Relaxed structures: Pm-3m RbMnF3(100) on F-43m GaAs(100)

1 cell of RbMnF3(100) on 2 of GaAs(100), with [01-1] along [001]; the film is strained by −4.9% and −4.9% in the plane and +5.4% along its normal. The learned potential PET-MAD placed the film on the substrate, for up to three pairs of terminations. DFT then relaxed up to 6 Å on each side of the interface, with the rest of the substrate held and the rest of the film rigid, and the same atoms of each slab alone.

The interface (16 As, 30 F, 16 Ga, 10 Mn and 10 Rb atoms), relaxed in r2SCAN+rVV10:
82
Lattice="3.9949 3.9949 0 -3.9949 3.9949 0 0 0 56" pbc="T T F"
As -0.006 2.286 7.15
Ga -3.994 3.994 7.055
As -0.003 5.702 7.149
Ga 1.994 1.995 8.657
Ga 1.993 5.991 8.656
As -2 3.992 10.105
As 1.999 3.991 10.104
Ga 0 0 11.512
Ga 0 3.995 11.512
As 0 1.998 12.925
As 0 5.992 12.925
Ga -1.998 1.998 14.337
Ga 1.998 1.998 14.337
As -1.998 3.995 15.75
As 1.997 3.995 15.75
Ga 0 0 17.162
Ga 0 3.995 17.162
As 0 1.998 18.574
As 0 5.992 18.574
Ga -1.998 1.998 19.987
Ga 1.998 1.998 19.987
As -1.998 3.995 21.399
As 1.997 3.995 21.399
Ga 0 0 22.821
Ga 0 3.996 22.802
As 0 2.012 24.222
As 0 5.979 24.222
Ga -1.998 1.997 25.648
Ga 1.997 1.998 25.648
As -2.283 3.995 27.128
As 2.284 3.995 27.129
Ga 0 3.992 27.568
F 0 3.969 29.584
Mn -2.076 3.99 29.968
Mn 2.076 3.99 29.968
F -1.983 5.987 30.1
F 1.982 5.987 30.1
F 0 0.008 30.354
Rb 0 1.994 32.212
F -1.897 3.992 32.155
F 1.897 3.992 32.155
Rb 0 5.994 32.213
F 3.994 3.994 34.323
Mn -1.994 3.993 34.352
F 0 3.993 34.415
Mn 1.993 3.993 34.352
F -1.998 5.99 34.37
F 1.997 5.991 34.37
Rb 0 1.996 36.545
F -1.998 3.993 36.545
F 1.997 3.993 36.545
Rb -0.001 5.99 36.545
Mn -1.998 3.993 38.759
F -0.001 3.993 38.759
Mn 1.997 3.993 38.759
F -1.998 5.99 38.759
F 1.997 5.99 38.759
F 0 7.988 38.759
Rb 0 1.996 40.973
F -1.998 3.993 40.973
F 1.997 3.993 40.973
Rb -0.001 5.99 40.973
Mn -1.998 3.993 43.187
F -0.001 3.993 43.187
Mn 1.997 3.993 43.187
F -1.998 5.99 43.187
F 1.997 5.99 43.187
F 0 7.988 43.187
Rb -0.001 1.994 45.267
F -1.999 3.991 45.274
F 1.996 3.991 45.275
Rb -0.001 5.989 45.269
F 1.994 1.995 47.37
Mn -2 3.993 47.373
F -0.002 3.989 47.371
Mn 1.994 3.993 47.374
F 1.994 5.99 47.37
F -0.002 7.984 47.371
Rb -0.003 1.993 49.435
F -2.001 3.991 49.414
F 1.994 3.991 49.417
Rb -0.001 5.99 49.436

The strained slab of Pm-3m RbMnF3(100) alone (30 F, 10 Mn and 10 Rb atoms), relaxed in r2SCAN+rVV10:
50
Lattice="3.9949 3.9949 0 -3.9949 3.9949 0 0 0 33.6" pbc="T T F"
F -2.001 2.001 7.068
F 1.993 1.995 7.068
Mn -2.002 3.995 7.107
F -0.001 3.995 7.069
Mn 1.993 3.995 7.107
F 3.988 3.994 7.07
Rb -0.003 1.996 9.201
F -2.001 3.994 9.222
F 1.994 3.994 9.222
Rb -0.004 5.992 9.201
F 1.995 1.995 11.375
Mn -2 3.992 11.374
F -0.002 3.992 11.375
Mn 1.995 3.992 11.374
F 1.995 5.989 11.375
F -0.002 7.986 11.375
Rb 0 1.992 13.514
F -1.997 3.99 13.514
F 1.998 3.99 13.514
Rb 0 5.987 13.514
Mn -1.997 3.99 15.728
F 0 3.99 15.728
Mn 1.998 3.99 15.728
F -1.997 5.987 15.728
F 1.998 5.987 15.728
F 0 7.985 15.728
Rb 0 1.992 17.942
F -1.997 3.99 17.942
F 1.998 3.99 17.942
Rb 0 5.987 17.942
Mn -1.997 3.99 20.156
F 0 3.99 20.156
Mn 1.998 3.99 20.156
F -1.997 5.987 20.156
F 1.998 5.987 20.156
F 0 7.985 20.156
Rb -0.001 1.991 22.236
F -1.998 3.988 22.243
F 1.997 3.988 22.244
Rb -0.001 5.985 22.237
Mn -1.999 3.989 24.342
F -0.002 3.986 24.34
Mn 1.995 3.989 24.343
F -2 5.986 24.339
F 1.995 5.987 24.339
F -0.001 7.981 24.34
Rb -0.003 1.99 26.403
F -2 3.988 26.383
F 1.995 3.987 26.386
Rb 0 5.986 26.405

The interface (16 As, 30 F, 16 Ga, 10 Mn and 10 Rb atoms), relaxed in r2SCAN+rVV10:
82
Lattice="3.9949 3.9949 0 -3.9949 3.9949 0 0 0 56" pbc="T T F"
Ga -3.994 3.994 6.716
As -0.006 2.286 6.811
As -0.003 5.702 6.81
Ga 1.994 1.995 8.318
Ga 1.993 5.991 8.317
As -2 3.992 9.766
As 1.999 3.991 9.765
Ga 0 0 11.173
Ga 0 3.995 11.173
As 0 1.998 12.586
As 0 5.992 12.586
Ga -1.998 1.998 13.998
Ga 1.998 1.998 13.998
As -1.998 3.995 15.41
As 1.997 3.995 15.41
Ga 0 0 16.823
Ga 0 3.995 16.823
As 0 1.998 18.235
As 0 5.992 18.235
Ga -1.998 1.998 19.648
Ga 1.998 1.998 19.648
As -1.998 3.995 21.06
As 1.997 3.995 21.06
Ga 0 0.002 22.478
Ga 0 3.997 22.469
As 0.001 2.006 23.883
As 0.001 5.989 23.884
Ga -1.996 2.003 25.301
Ga 1.998 2.002 25.301
As -2.267 4 26.792
As 2.271 4 26.79
Ga 0.002 4.006 27.34
F 0.005 4.023 29.391
Rb -1.991 2.023 29.805
Rb 2.007 2.027 29.804
F 0.01 0.03 30.015
Mn 0.011 0.034 32.035
F 0.008 2.055 32.058
F -1.964 4.032 32.076
F 1.986 4.025 32.075
F 0.015 6.003 32.064
Mn 0.011 4.029 32.17
F 0.013 0.037 34.273
Rb -1.985 2.033 34.262
Rb 2.01 2.034 34.262
F 0.013 4.03 34.294
Mn 0.013 0.038 36.474
F 0.014 2.035 36.474
F -1.984 4.033 36.474
Mn 0.014 4.033 36.474
F 2.011 4.033 36.474
F 0.014 6.03 36.474
F 0.013 0.038 38.688
Rb -1.984 2.035 38.688
Rb 2.011 2.035 38.688
F 0.014 4.033 38.688
Mn 0.013 0.038 40.901
F 0.014 2.035 40.901
F -1.984 4.033 40.901
Mn 0.014 4.033 40.901
F 2.011 4.033 40.901
F 0.014 6.03 40.901
F 0.013 0.038 43.116
Rb -1.984 2.035 43.116
Rb 2.011 2.035 43.116
F 0.014 4.033 43.116
Mn 0.011 0.039 45.189
F 0.009 2.037 45.204
F -1.986 4.032 45.206
Mn 0.011 4.034 45.189
F 2.008 4.03 45.206
F 0.012 6.031 45.204
F 0.011 0.037 47.277
Rb -1.984 2.034 47.345
Rb 2.01 2.038 47.343
F 0.01 4.032 47.278
Mn 0.011 0.038 49.312
Mn 0.011 4.033 49.312
F 0.007 2.034 49.433
F -1.983 4.032 49.431
F 2.006 4.033 49.431
F 0.009 6.032 49.434

The strained slab of Pm-3m RbMnF3(100) alone (30 F, 10 Mn and 10 Rb atoms), relaxed in r2SCAN+rVV10:
50
Lattice="3.9949 3.9949 0 -3.9949 3.9949 0 0 0 33.6" pbc="T T F"
F 0.016 0.046 6.985
Rb -1.982 2.044 7.048
Rb 2.013 2.044 7.048
F 0.016 4.042 6.985
Mn 0.016 0.047 9.129
Mn 0.016 4.042 9.129
F 0.016 2.044 9.166
F -1.982 4.041 9.166
F 2.014 4.041 9.165
F 0.016 6.039 9.166
F 0.017 0.047 11.296
Rb -1.981 2.045 11.315
Rb 2.014 2.044 11.315
F 0.017 4.042 11.296
Mn 0.017 0.048 13.442
F 0.017 2.045 13.442
F -1.98 4.043 13.442
Mn 0.017 4.043 13.442
F 2.015 4.043 13.442
F 0.017 6.04 13.442
F 0.017 0.048 15.656
Rb -1.98 2.045 15.656
Rb 2.015 2.045 15.656
F 0.017 4.043 15.656
Mn 0.017 0.048 17.87
F 0.017 2.045 17.87
F -1.98 4.043 17.87
Mn 0.017 4.043 17.87
F 2.015 4.043 17.87
F 0.017 6.04 17.87
F 0.017 0.048 20.084
Rb -1.98 2.045 20.084
Rb 2.015 2.045 20.084
F 0.017 4.043 20.084
Mn 0.015 0.049 22.157
F 0.013 2.047 22.172
F -1.982 4.042 22.174
Mn 0.015 4.044 22.157
F 2.012 4.04 22.174
F 0.016 6.04 22.172
F 0.015 0.046 24.245
F 0.014 4.042 24.246
Rb -1.981 2.044 24.313
Rb 2.013 2.048 24.312
Mn 0.015 0.048 26.28
Mn 0.015 4.043 26.281
F 0.011 2.044 26.402
F -1.98 4.042 26.4
F 2.01 4.043 26.399
F 0.013 6.042 26.402

The interface (16 As, 30 F, 16 Ga, 10 Mn and 10 Rb atoms), relaxed in r2SCAN+rVV10:
82
Lattice="3.9949 3.9949 0 -3.9949 3.9949 0 0 0 60.48" pbc="T T F"
As 0.002 5.972 7.841
Ga -1.498 5.989 9.627
Ga 1.494 5.989 9.633
As -1.999 3.994 10.953
As 1.998 3.991 10.954
Ga 0 0.022 12.386
Ga -0.001 3.974 12.385
As 0 1.998 13.801
As 0 5.992 13.801
Ga -1.998 1.998 15.213
Ga 1.998 1.998 15.213
As -1.998 3.995 16.626
As 1.997 3.995 16.626
Ga 0 0 18.038
Ga 0 3.995 18.038
As 0 1.998 19.451
As 0 5.992 19.451
Ga -1.998 1.998 20.863
Ga 1.998 1.998 20.863
As -1.998 3.995 22.275
As 1.997 3.995 22.275
Ga 0 0 23.688
Ga 0 3.995 23.688
As -0.032 1.998 25.115
As 0.017 5.993 25.081
Ga -1.986 5.996 26.451
Ga 1.961 5.994 26.564
As 2.053 3.938 27.937
As -1.943 4.057 27.934
Ga 0.063 0.454 29.269
Ga 0.06 3.545 29.265
As -0.73 2.002 30.843
Mn 0.245 2.048 33.307
F -3.745 4.048 33.43
F 0.255 4.045 33.408
F -1.742 6.043 33.374
Mn 0.247 6.044 33.453
F -1.761 2.055 33.63
F 0.284 2.054 35.52
Rb 2.245 4.044 35.533
Rb -1.75 4.054 35.533
F 0.213 6.043 35.579
F -1.752 2.053 37.725
Mn 0.247 2.052 37.684
F 0.246 4.048 37.738
F -3.751 4.05 37.735
Mn 0.244 6.046 37.734
F -1.753 6.045 37.755
F 0.245 2.052 39.91
Rb -1.753 4.049 39.91
Rb 2.243 4.049 39.91
F 0.245 6.047 39.91
F -1.753 2.052 42.124
Mn 0.245 2.052 42.124
F -3.75 4.049 42.124
F 0.245 4.049 42.124
F -1.752 6.047 42.124
Mn 0.245 6.047 42.124
F 0.245 2.052 44.338
Rb -1.753 4.049 44.338
Rb 2.243 4.049 44.338
F 0.245 6.047 44.338
F -1.753 2.052 46.552
Mn 0.245 2.052 46.552
F -3.75 4.049 46.552
F 0.245 4.049 46.552
F -1.752 6.047 46.552
Mn 0.245 6.047 46.552
F 0.244 2.05 48.639
Rb -1.753 4.048 48.632
Rb 2.242 4.048 48.634
F 0.244 6.045 48.641
F -1.754 2.048 50.736
Mn 0.243 2.051 50.739
F -3.753 4.049 50.735
F 0.242 4.048 50.735
F -1.754 6.043 50.736
Mn 0.243 6.046 50.739
F 0.242 2.05 52.78
Rb -1.755 4.047 52.8
Rb 2.242 4.048 52.801
F 0.242 6.045 52.782
